Relaxed crystal structures

PdGeSe (Pca21), relaxed in r2SCAN:
{"group": "Pca2_1", "cell": {"a": 6.067, "b": 6.14, "c": 6.035}, "sites": [["Pd", "4a", 0.0098, 0.2408, 0], ["Ge", "4a", 0.1146, 0.1266, 0.3819], ["Se", "4a", 0.1183, 0.6379, 0.1127]]}

AuPSe (R-3), relaxed in r2SCAN:
{"group": "R-3", "cell": {"a": 13.245, "c": 11.141}, "sites": [["Au", "18f", 0.254, 0.9011, 0.9328], ["P", "18f", 0.1256, 0.9409, 0.0257], ["Se", "18f", 0.1191, 0.9183, 0.2222]]}

IrPSe (R3), relaxed in r2SCAN:
{"group": "R3", "cell": {"a": 8.249, "c": 10.102}, "sites": [["Ir", "3a", 0, 0, 0.985], ["Ir", "9b", 0.1879, 0.8418, 0.3298], ["P", "3a", 0, 0, 0.6173], ["P", "9b", 0.5746, 0.6566, 0.5342], ["Se", "3a", 0, 0, 0.3864], ["Se", "9b", 0.4219, 0.3489, 0.4584]]}
